Relaxed surfaces of Sm2C3N6 (R-3c)

Miller indices refer to the conventional cell with roughly a = 6.5 Å, c = 29.9 Å. A slab's termination, or an adsorbate's site, needn't be the most stable one. Unless it was free, the lattice is the bulk crystal's, which may come from another functional.

A (01-12) slab (12 C, 24 N and 8 Sm atoms), relaxed in r2SCAN+rVV10:
44
Lattice="6.6275 0 0 0 10.7188 0 0 0 25.0966" pbc="T T F"
N 2.746 1.2 7.853
N 0.568 6.559 7.853
C 2.366 2.221 8.368
C 0.948 7.58 8.368
N 1.984 3.276 8.915
N 1.329 8.635 8.915
Sm 0.091 4.635 9.035
Sm 3.222 9.994 9.035
C 5.241 1.664 9.839
N 5.224 2.887 9.774
C 4.7 7.024 9.839
N 4.717 8.247 9.774
N 5.218 0.443 9.905
N 4.723 5.802 9.905
Sm 3.328 4.065 10.762
Sm 6.613 9.424 10.762
N 2.024 0 10.903
N 1.29 5.359 10.903
C 2.394 1.02 11.479
C 0.919 6.38 11.479
N 2.779 2.037 12.027
N 0.535 7.397 12.027
N 3.849 4.584 13.07
N 6.092 9.943 13.07
C 5.708 0.241 13.618
C 4.233 5.601 13.618
N 5.338 1.262 14.193
N 4.603 6.621 14.193
Sm 3.299 2.556 14.335
Sm 0.014 7.915 14.335
N 1.904 0.818 15.192
N 1.409 6.178 15.192
N 1.404 3.734 15.322
C 1.387 4.957 15.258
N 1.91 9.093 15.322
C 1.927 10.316 15.258
Sm 6.536 1.986 16.062
Sm 3.405 7.346 16.062
N 4.643 3.345 16.181
N 5.298 8.705 16.181
C 4.262 4.4 16.728
C 5.679 9.76 16.728
N 6.06 0.062 17.243
N 3.881 5.421 17.243

A (11-20) slab (24 C, 48 N and 16 Sm atoms), relaxed in r2SCAN+rVV10:
88
Lattice="10.7188 0 0 -4.0979 10.7229 0 0 0 28.2647" pbc="T T F"
N 0.823 7.911 7.765
C -0.394 8.042 7.761
N -1.61 8.173 7.765
N 3.349 1.82 8.08
N -0.038 3.541 8.08
C 2.372 1.198 8.417
C 0.938 4.163 8.417
N 1.351 0.581 8.782
N 1.96 4.78 8.782
Sm 2.332 7.072 9.142
Sm -3.119 9.012 9.142
Sm 10.062 1.711 9.297
Sm 3.967 3.651 9.297
N 4.625 5.999 9.336
N 5.306 10.085 9.336
C 5.576 6.56 9.874
C 4.355 9.524 9.874
N 6.522 7.145 10.391
N 3.409 8.939 10.391
N 8.237 2.6 10.623
C 7.015 2.681 10.611
N 5.792 2.761 10.623
N 0.439 2.559 11.225
C 1.655 2.681 11.235
N 2.872 2.802 11.225
N 1.191 7.083 11.197
N -1.979 9.001 11.197
C 0.18 6.489 11.549
C -0.967 9.595 11.549
N -0.834 5.919 11.921
N 0.047 10.165 11.921
Sm 7.805 7.128 12.436
Sm 2.127 8.956 12.436
Sm 4.606 1.719 12.5
Sm -1.295 3.643 12.5
N 6.644 0.514 13.04
N 7.385 4.848 13.04
C 7.624 1.126 13.439
C 6.405 4.235 13.439
N 8.593 1.767 13.818
N 5.436 3.594 13.818
N 3.742 8.034 13.936
C 4.966 8.042 13.922
N 6.19 8.05 13.936
N -1.618 8.034 14.329
C -0.394 8.042 14.342
N 0.83 8.05 14.329
N 3.234 1.767 14.447
N 0.077 3.594 14.447
C 2.265 1.126 14.826
C 1.046 4.235 14.826
N 1.285 0.514 15.225
N 2.026 4.848 15.225
Sm 9.965 1.719 15.765
Sm 4.064 3.643 15.765
Sm 2.445 7.128 15.829
Sm -3.233 8.956 15.829
N 4.525 5.919 16.344
N 5.406 10.165 16.344
C 5.539 6.489 16.716
C 4.392 9.595 16.716
N 5.798 2.559 17.04
C 7.015 2.681 17.03
N 8.231 2.802 17.04
N 6.551 7.083 17.068
N 3.381 9.001 17.068
N 2.877 2.6 17.642
N 0.433 2.761 17.642
C 1.655 2.681 17.654
N 1.163 7.145 17.874
N -1.95 8.939 17.874
C 0.217 6.56 18.391
C -1.004 9.524 18.391
N -0.734 5.999 18.928
N -0.053 10.085 18.928
Sm 4.703 1.711 18.967
Sm -1.392 3.651 18.967
Sm 7.691 7.072 19.123
Sm 2.24 9.012 19.123
N 6.71 0.581 19.483
N 7.319 4.78 19.483
C 7.732 1.198 19.847
C 6.298 4.163 19.847
N 8.708 1.82 20.185
N 5.321 3.541 20.185
N 6.182 7.911 20.5
C 4.966 8.042 20.504
N 3.749 8.173 20.5
